Relaxed structures: Ca3AgGa3Sn2

Films of Ca3AgGa3Sn2 with (10-10) faces were cut to different thicknesses. Each has the bulk's composition, and bare surfaces. Indices refer to the conventional cell of the ordered crystal (P-62m). The in-plane lattice was held at the bulk's, and all atoms relaxed.

Ca3AgGa3Sn2 (P-62m), relaxed in PBEsol (GPAW):
{"group": "P-62m", "cell": {"a": 7.246, "c": 4.522}, "sites": [["Ag", "1a", 0, 0, 0], ["Ca", "3f", 0, 0.585, 0], ["Ga", "3g", 0, 0.2293, 0.5], ["Sn", "2d", "1/3", "2/3", 0.5]]}

The (10-10) surface of Ca3AgGa3Sn2 (P-62m), 6.3 Å film, relaxed in r2SCAN (VASP):
9
Lattice="7.3087 0 0 0 4.5668 0 0 0 18.2019" pbc="T T F"
Ca 5.059 0 6.526
Sn 0.07 2.283 6.731
Ga 2.742 2.283 7.749
Ca 0.62 0 9.101
Ag 3.667 0 9.101
Ga 5.553 2.283 9.101
Ga 2.742 2.283 10.453
Sn 0.07 2.283 11.471
Ca 5.059 0 11.676

The (10-10) surface of Ca3AgGa3Sn2 (P-62m), 6.3 Å film, relaxed in PBEsol (GPAW):
9
Lattice="7.2462 0 0 0 4.5221 0 0 0 18.2019" pbc="T T F"
Ca 5.01 0 6.538
Sn 0.063 2.261 6.762
Ga 2.746 2.261 7.729
Ca 0.608 0 9.101
Ag 3.636 0 9.101
Ga 5.479 2.261 9.101
Ga 2.746 2.261 10.473
Sn 0.063 2.261 11.44
Ca 5.01 0 11.663

The (10-10) surface of Ca3AgGa3Sn2 (P-62m), 12.5 Å film, relaxed in r2SCAN (VASP):
18
Lattice="7.3087 0 0 0 4.5668 0 0 0 24.4706" pbc="T T F"
Ca 5.043 0 6.614
Sn 7.283 2.283 6.871
Ga 2.758 2.283 7.787
Ca 0.612 0 9.026
Ga 5.44 2.283 9.044
Ag 3.66 0 9.211
Ga 2.817 2.283 10.552
Sn 0.034 2.283 11.232
Ca 5.243 0 11.724
Ca 1.588 0 12.746
Sn 3.688 2.283 13.239
Ga 6.471 2.283 13.919
Ag 0.006 0 15.26
Ca 4.266 0 15.445
Ga 1.786 2.283 15.426
Ga 6.412 2.283 16.684
Sn 3.629 2.283 17.599
Ca 1.388 0 17.857

The (10-10) surface of Ca3AgGa3Sn2 (P-62m), 12.5 Å film, relaxed in PBEsol (GPAW):
18
Lattice="7.2462 0 0 0 4.5221 0 0 0 24.4706" pbc="T T F"
Ca 4.983 0 6.645
Sn 7.217 2.261 6.899
Ga 2.73 2.261 7.79
Ca 0.596 0 9.043
Ga 5.375 2.261 9.069
Ag 3.628 0 9.238
Ga 2.818 2.261 10.57
Sn 0.047 2.261 11.222
Ca 5.213 0 11.744
Ca 1.59 0 12.727
Sn 3.67 2.261 13.249
Ga 6.442 2.261 13.9
Ag 0.005 0 15.233
Ca 4.219 0 15.427
Ga 1.752 2.261 15.402
Ga 6.353 2.261 16.68
Sn 3.594 2.261 17.571
Ca 1.36 0 17.826

The (10-10) surface of Ca3AgGa3Sn2 (P-62m), 18.8 Å film, relaxed in r2SCAN (VASP):
27
Lattice="7.3087 0 0 0 4.5668 0 0 0 30.7393" pbc="T T F"
Ca 5.027 0 6.569
Sn 7.286 2.283 6.828
Ga 2.765 2.283 7.725
Ca 0.606 0 8.993
Ga 5.431 2.283 9.002
Ag 3.658 0 9.184
Ga 2.793 2.283 10.517
Sn 0.019 2.283 11.195
Ca 5.233 0 11.717
Ca 1.535 0 12.761
Sn 3.671 2.283 13.246
Ga 6.488 2.283 13.929
Ag 0.001 0 15.37
Ca 4.297 0 15.37
Ga 1.692 2.283 15.37
Ga 6.488 2.283 16.81
Sn 3.671 2.283 17.493
Ca 1.535 0 17.979
Ca 5.233 0 19.022
Sn 0.019 2.283 19.544
Ga 2.793 2.283 20.222
Ag 3.658 0 21.556
Ca 0.606 0 21.747
Ga 5.431 2.283 21.738
Ga 2.765 2.283 23.014
Sn 7.286 2.283 23.912
Ca 5.027 0 24.17

The (10-10) surface of Ca3AgGa3Sn2 (P-62m), 18.8 Å film, relaxed in PBEsol (GPAW):
27
Lattice="7.2462 0 0 0 4.5221 0 0 0 30.7393" pbc="T T F"
Ca 4.962 0 6.648
Sn 7.219 2.261 6.9
Ga 2.737 2.261 7.772
Ca 0.589 0 9.058
Ga 5.363 2.261 9.074
Ag 3.623 0 9.256
Ga 2.788 2.261 10.574
Sn 0.025 2.261 11.232
Ca 5.201 0 11.774
Ca 1.537 0 12.776
Sn 3.645 2.261 13.281
Ga 6.437 2.261 13.943
Ag 0.007 0 15.37
Ca 4.257 0 15.37
Ga 1.682 2.261 15.37
Ga 6.437 2.261 16.796
Sn 3.645 2.261 17.458
Ca 1.537 0 17.963
Ca 5.201 0 18.965
Sn 0.025 2.261 19.507
Ga 2.788 2.261 20.165
Ag 3.623 0 21.483
Ca 0.589 0 21.682
Ga 5.363 2.261 21.665
Ga 2.737 2.261 22.967
Sn 7.219 2.261 23.839
Ca 4.962 0 24.091
